Relaxed structures: P63/m PrBr3(10-10) on P42/mnm TiO2(101)

2 cells of PrBr3(10-10) on 3 of TiO2(101), with [0001] along [010]; the film is strained by +3.3% and +3.2% in the plane and −3.4% along its normal. The learned potential PET-MAD placed the film on the substrate, for up to three pairs of terminations. DFT then relaxed up to 6 Å on each side of the interface, with the rest of the substrate held and the rest of the film rigid, and the same atoms of each slab alone.

The interface (36 Br, 96 O, 12 Pr and 48 Ti atoms), relaxed in r2SCAN+rVV10:
192
Lattice="4.5875 0 0 0 16.3744 0 0 0 53.76" pbc="T T F"
O 0.961 1.795 7.443
O 1.33 4.523 7.444
O 0.961 7.253 7.443
O 1.33 9.981 7.444
O 0.961 12.711 7.443
O 1.33 15.439 7.444
Ti 0.228 0.342 8.248
Ti 2.066 3.07 8.248
Ti 0.228 5.8 8.248
Ti 2.066 8.528 8.248
Ti 0.228 11.258 8.248
Ti 2.066 13.986 8.248
O 3.197 1.435 8.888
O 3.683 4.165 8.889
O 3.197 6.893 8.888
O 3.683 9.623 8.889
O 3.197 12.351 8.888
O 3.683 15.081 8.889
O 0.923 0.213 9.921
O 1.37 2.943 9.921
O 0.923 5.671 9.921
O 1.37 8.401 9.921
O 0.923 11.13 9.921
O 1.37 13.859 9.921
Ti 2.401 1.361 10.601
Ti 4.48 4.089 10.599
Ti 2.401 6.819 10.601
Ti 4.48 9.547 10.599
Ti 2.401 12.277 10.601
Ti 4.48 15.005 10.599
O 3.674 2.569 11.39
O 3.206 5.298 11.39
O 3.674 8.027 11.39
O 3.206 10.756 11.39
O 3.674 13.485 11.39
O 3.206 16.214 11.39
O 1.404 1.347 12.358
O 0.891 4.076 12.36
O 1.404 6.805 12.358
O 0.891 9.534 12.36
O 1.404 12.264 12.358
O 0.891 14.992 12.36
Ti 0 2.554 13.127
Ti 2.294 5.283 13.127
Ti 0 8.012 13.127
Ti 2.294 10.741 13.127
Ti 0 13.47 13.127
Ti 2.294 16.199 13.127
O 3.689 0.998 13.883
O 3.192 3.727 13.883
O 3.689 6.456 13.883
O 3.192 9.185 13.883
O 3.689 11.914 13.883
O 3.192 14.643 13.883
O 0.898 2.507 14.856
O 1.396 5.237 14.856
O 0.898 7.966 14.856
O 1.396 10.695 14.856
O 0.898 13.424 14.856
O 1.396 16.153 14.856
Ti 0 0.952 15.612
Ti 2.294 3.681 15.612
Ti 0 6.41 15.612
Ti 2.294 9.139 15.612
Ti 0 11.868 15.612
Ti 2.294 14.597 15.612
O 3.192 2.125 16.369
O 3.689 4.854 16.369
O 3.192 7.583 16.369
O 3.689 10.312 16.369
O 3.192 13.041 16.369
O 3.689 15.77 16.369
O 0.898 0.905 17.342
O 1.396 3.634 17.342
O 0.898 6.363 17.342
O 1.396 9.092 17.342
O 0.898 11.821 17.342
O 1.396 14.55 17.342
Ti 2.294 2.078 18.098
Ti 0 4.807 18.098
Ti 2.294 7.536 18.098
Ti 0 10.265 18.098
Ti 2.294 12.995 18.098
Ti 0 15.724 18.098
O 3.192 0.522 18.854
O 3.689 3.251 18.854
O 3.192 5.98 18.854
O 3.689 8.71 18.854
O 3.192 11.439 18.854
O 3.689 14.168 18.854
O 1.396 2.032 19.827
O 0.898 4.761 19.827
O 1.396 7.49 19.827
O 0.898 10.219 19.827
O 1.396 12.948 19.827
O 0.898 15.677 19.827
Ti 2.294 0.476 20.584
Ti 0 3.205 20.584
Ti 2.294 5.934 20.584
Ti 0 8.663 20.584
Ti 2.294 11.392 20.584
Ti 0 14.121 20.584
O 3.691 1.673 21.33
O 3.191 9.86 21.33
O 3.188 4.407 21.379
O 3.69 7.118 21.352
O 3.693 12.595 21.379
O 3.191 15.305 21.352
O 1.391 0.433 22.311
O 0.908 3.175 22.31
O 1.364 5.899 22.314
O 0.902 8.62 22.311
O 1.386 11.362 22.309
O 0.93 14.086 22.314
Ti 0.08 1.625 23.095
Ti 2.205 4.389 23.075
Ti 0.055 7.109 23.119
Ti 2.213 9.813 23.095
Ti 0.088 12.576 23.076
Ti 2.238 15.296 23.119
O 3.681 0.056 23.776
O 3.207 2.81 23.772
O 3.2 8.243 23.776
O 3.674 10.997 23.772
O 3.624 5.556 23.889
O 3.257 13.744 23.889
O 0.92 1.594 24.754
O 1.335 4.309 24.805
O 0.936 7.036 24.806
O 1.373 9.781 24.754
O 0.959 12.497 24.805
O 1.358 15.223 24.806
Ti 2.455 2.644 25.425
Ti 4.426 10.831 25.426
Ti 4.444 5.318 25.527
Ti 2.476 8.053 25.498
Ti 2.437 13.506 25.527
Ti 4.404 16.241 25.499
O 3.32 1.257 26.128
O 3.561 9.444 26.127
O 3.525 3.989 26.247
O 3.357 12.177 26.247
O 3.373 6.748 26.489
O 3.509 14.935 26.489
Br 1.109 0.431 27.693
Br 1.184 8.618 27.693
Br 1.118 5.08 28.396
Br 1.175 13.267 28.397
Pr 3.439 7.135 28.902
Pr 3.442 15.322 28.902
Br 3.402 2.205 29.381
Br 3.479 10.392 29.381
Br 1.15 7.966 30.979
Br 1.143 16.154 30.979
Pr 1.125 2.986 31.202
Pr 1.169 11.174 31.202
Br 3.417 5.128 31.307
Br 3.463 13.316 31.307
Br 3.441 1.786 32.864
Br 3.441 9.973 32.864
Br 1.146 4.295 34.033
Br 1.146 12.482 34.033
Br 1.149 0.897 35.423
Br 1.149 9.084 35.423
Pr 3.439 3.029 35.7
Pr 3.439 11.216 35.7
Br 3.442 6.249 35.972
Br 3.442 14.436 35.972
Br 1.147 3.925 37.562
Br 1.147 12.112 37.562
Pr 1.147 7.144 37.838
Pr 1.147 15.331 37.838
Br 3.438 1.093 38.115
Br 3.438 9.28 38.115
Br 3.441 5.88 39.504
Br 3.441 14.067 39.504
Br 1.146 0.201 40.672
Br 1.146 8.388 40.672
Br 1.149 5.055 42.121
Br 1.149 13.243 42.121
Pr 3.439 7.166 42.376
Pr 3.439 15.354 42.376
Br 3.443 2.186 42.581
Br 3.443 10.374 42.581
Br 1.148 8.096 44.265
Br 1.148 16.284 44.265
Pr 1.152 3.041 44.493
Pr 1.152 11.229 44.493
Br 3.44 5.242 44.83
Br 3.44 13.43 44.83
Br 3.446 2.135 46.267
Br 3.446 10.323 46.267

The strained slab of P63/m PrBr3(10-10) alone (36 Br and 12 Pr atoms), relaxed in r2SCAN+rVV10:
48
Lattice="4.5875 0 0 0 16.3744 0 0 0 32" pbc="T T F"
Br 1.147 8.019 6.556
Br 1.147 16.206 6.556
Br 1.147 4.921 7.968
Br 1.147 13.108 7.968
Pr 3.44 7.13 8.336
Pr 3.44 15.318 8.336
Br 3.441 2.06 8.518
Br 3.441 10.247 8.518
Br 1.147 7.982 10.23
Br 1.147 16.169 10.23
Pr 1.147 2.998 10.4
Pr 1.147 11.186 10.4
Br 3.44 5.109 10.661
Br 3.44 13.296 10.661
Br 3.441 1.777 12.093
Br 3.441 9.964 12.093
Br 1.145 4.286 13.262
Br 1.145 12.473 13.262
Br 1.149 0.888 14.652
Br 1.149 9.075 14.652
Pr 3.439 3.02 14.929
Pr 3.439 11.207 14.929
Br 3.442 6.24 15.201
Br 3.442 14.427 15.201
Br 1.147 3.916 16.791
Br 1.147 12.103 16.791
Pr 1.147 7.135 17.067
Pr 1.147 15.322 17.067
Br 3.438 1.084 17.344
Br 3.438 9.271 17.344
Br 3.441 5.871 18.733
Br 3.441 14.058 18.733
Br 1.145 0.192 19.901
Br 1.145 8.379 19.901
Br 1.149 5.046 21.35
Br 1.149 13.234 21.35
Pr 3.438 7.157 21.604
Pr 3.438 15.345 21.604
Br 3.443 2.177 21.81
Br 3.443 10.365 21.81
Br 1.148 8.087 23.494
Br 1.148 16.274 23.494
Pr 1.151 3.032 23.723
Pr 1.151 11.22 23.723
Br 3.44 5.233 24.058
Br 3.44 13.421 24.058
Br 3.446 2.126 25.496
Br 3.446 10.314 25.496
